Relaxed structures: P-4m2 Si3Ge(210) [diamond structure (310)] on P-3m1 CaMg2As2(10-11)

3 cells of Si3Ge(210) on 4 of CaMg2As2(10-11), with [1-20] along [1-210]; the film is strained by +0.2% and −2.6% in the plane and +1.1% along its normal. The learned potential PET-MAD placed the film on the substrate, for up to three pairs of terminations. DFT then relaxed up to 6 Å on each side of the interface, with the rest of the substrate held and the rest of the film rigid, and the same atoms of each slab alone.

The strained slab of P-4m2 Si3Ge(210) [diamond structure (310)] alone (Ge39H18Si117), relaxed in r2SCAN+rVV10:
174
Lattice="-8.6709 0 0 0 -16.0619 0 0 0 38.4" pbc="T T F"
Si -6.491 -13.225 7.246
Si -6.521 -7.848 7.215
Ge -4.2 -1.207 7.445
Si -8.234 -0.693 7.735
Si -6.415 -2.095 7.93
Si -7.839 -11.68 8.345
Si -7.857 -6.281 8.341
Ge -4.51 -12.624 8.354
Ge -4.533 -7.275 8.358
Si -2.534 -13.976 8.502
Si -2.545 -8.611 8.514
Si -6.942 -15.032 8.733
Si -6.893 -9.581 8.816
Si -6.9 -4.218 8.868
Si -2.963 -2.488 9.029
Ge -1.015 -12.412 9.619
Ge -1.036 -7.019 9.604
Ge -0.844 -1.571 9.581
Si -5.103 -0.203 9.632
Si -5.101 -10.806 9.744
Si -5.105 -5.44 9.736
Si -3.405 -14.912 10.523
Si -7.817 -13.727 10.527
Si -3.366 -9.523 10.563
Si -7.846 -8.315 10.563
Si -3.421 -4.138 10.63
Si -7.89 -2.995 10.614
Ge -6.077 -12.292 11.411
Si -1.698 -10.944 11.408
Ge -6.06 -6.926 11.42
Si -1.71 -5.562 11.404
Ge -6.112 -1.552 11.376
Si -1.71 -0.205 11.414
Si -8.664 -14.962 12.326
Si -4.314 -13.653 12.293
Si -0.003 -9.619 12.325
Si -4.308 -8.286 12.314
Si -0.01 -4.286 12.35
Si -4.372 -2.877 12.351
Ge -2.579 -12.278 13.194
Si -6.942 -10.911 13.183
Ge -2.579 -6.925 13.194
Si -6.942 -5.557 13.183
Ge -2.579 -1.571 13.194
Si -6.942 -0.203 13.183
Si -5.198 -14.956 14.045
Si -5.198 -9.602 14.045
Si -5.198 -4.248 14.045
Si -0.834 -13.655 14.058
Si -0.834 -8.301 14.058
Si -0.834 -2.947 14.058
Ge -7.781 -12.278 14.943
Si -3.473 -10.911 14.932
Ge -7.781 -6.925 14.943
Si -3.473 -5.557 14.932
Ge -7.781 -1.571 14.943
Si -3.473 -0.203 14.932
Si -1.729 -14.956 15.794
Si -6.037 -13.655 15.807
Si -1.729 -9.602 15.794
Si -6.037 -8.301 15.807
Si -1.729 -4.248 15.794
Si -6.037 -2.947 15.807
Ge -4.313 -12.278 16.692
Si -0.005 -10.911 16.681
Ge -4.313 -6.925 16.692
Si -0.005 -5.557 16.681
Ge -4.313 -1.571 16.692
Si -0.005 -0.203 16.681
Si -6.932 -14.956 17.543
Si -6.932 -9.602 17.543
Si -6.932 -4.248 17.543
Si -2.569 -13.655 17.555
Si -2.569 -8.301 17.555
Si -2.569 -2.947 17.555
Ge -0.845 -12.278 18.44
Si -5.208 -10.911 18.43
Ge -0.845 -6.925 18.44
Si -5.208 -5.557 18.43
Ge -0.845 -1.571 18.44
Si -5.208 -0.203 18.43
Si -3.463 -14.956 19.292
Si -7.771 -13.655 19.304
Si -3.463 -9.602 19.292
Si -7.771 -8.301 19.304
Si -3.463 -4.248 19.292
Si -7.771 -2.947 19.304
Ge -6.047 -12.278 20.189
Si -1.739 -10.911 20.178
Ge -6.047 -6.925 20.189
Si -1.739 -5.557 20.178
Ge -6.047 -1.571 20.189
Si -1.739 -0.203 20.178
Si -8.666 -14.956 21.04
Si -8.666 -9.602 21.04
Si -8.666 -4.248 21.04
Si -4.303 -13.655 21.053
Si -4.303 -8.301 21.053
Si -4.303 -2.947 21.053
Ge -2.579 -12.278 21.938
Si -6.942 -10.911 21.927
Ge -2.579 -6.925 21.938
Si -6.942 -5.557 21.927
Ge -2.579 -1.571 21.938
Si -6.942 -0.203 21.927
Si -5.198 -14.956 22.789
Si -0.834 -13.655 22.802
Si -5.198 -9.602 22.789
Si -0.834 -8.301 22.802
Si -5.198 -4.248 22.789
Si -0.834 -2.947 22.802
Ge -7.781 -12.278 23.687
Si -3.473 -10.911 23.676
Ge -7.781 -6.925 23.687
Si -3.473 -5.557 23.676
Ge -7.781 -1.571 23.687
Si -3.473 -0.203 23.676
Si -1.715 -14.964 24.526
Si -1.715 -9.61 24.526
Si -1.715 -4.256 24.526
Si -6.05 -13.662 24.556
Si -6.05 -8.308 24.556
Si -6.05 -2.954 24.556
Ge -4.318 -12.29 25.431
Si -8.657 -10.909 25.43
Ge -4.318 -6.936 25.431
Si -8.657 -5.555 25.43
Ge -4.318 -1.582 25.431
Si -8.657 -0.201 25.43
Si -6.919 -14.962 26.311
Si -2.554 -13.651 26.265
Si -6.919 -9.608 26.311
Si -2.554 -8.297 26.265
Si -6.919 -4.254 26.311
Si -2.554 -2.943 26.265
Ge -0.823 -12.289 27.174
Si -5.197 -10.932 27.179
Ge -0.823 -6.935 27.174
Si -5.197 -5.578 27.179
Ge -0.823 -1.581 27.174
Si -5.197 -0.224 27.179
Si -3.414 -15.002 27.956
Si -3.414 -9.648 27.956
Si -3.414 -4.294 27.956
Si -7.78 -13.668 28.077
Si -7.78 -8.315 28.077
Si -7.78 -2.961 28.077
Si -1.746 -10.95 28.903
Si -1.746 -5.596 28.903
Si -1.746 -0.242 28.903
H -3.872 -14.107 29.05
Ge -6.152 -12.182 28.955
H -3.872 -8.754 29.05
Ge -6.152 -6.828 28.955
H -3.872 -3.4 29.05
Ge -6.152 -1.474 28.955
Si -0.274 -14.733 29.819
H -5.115 -12.864 29.83
Si -0.274 -9.38 29.819
H -5.115 -7.51 29.83
Si -0.274 -4.026 29.819
H -5.115 -2.156 29.83
H -6.854 -11.198 29.877
H -6.854 -5.844 29.877
H -6.854 -0.49 29.877
H -2.346 -11.822 29.953
H -2.346 -6.468 29.953
H -2.346 -1.114 29.953
H -1.117 -13.677 30.444
H -1.117 -8.323 30.444
H -1.117 -2.969 30.444
H -8.07 -15.257 30.896
H -8.07 -9.903 30.896
H -8.07 -4.549 30.896
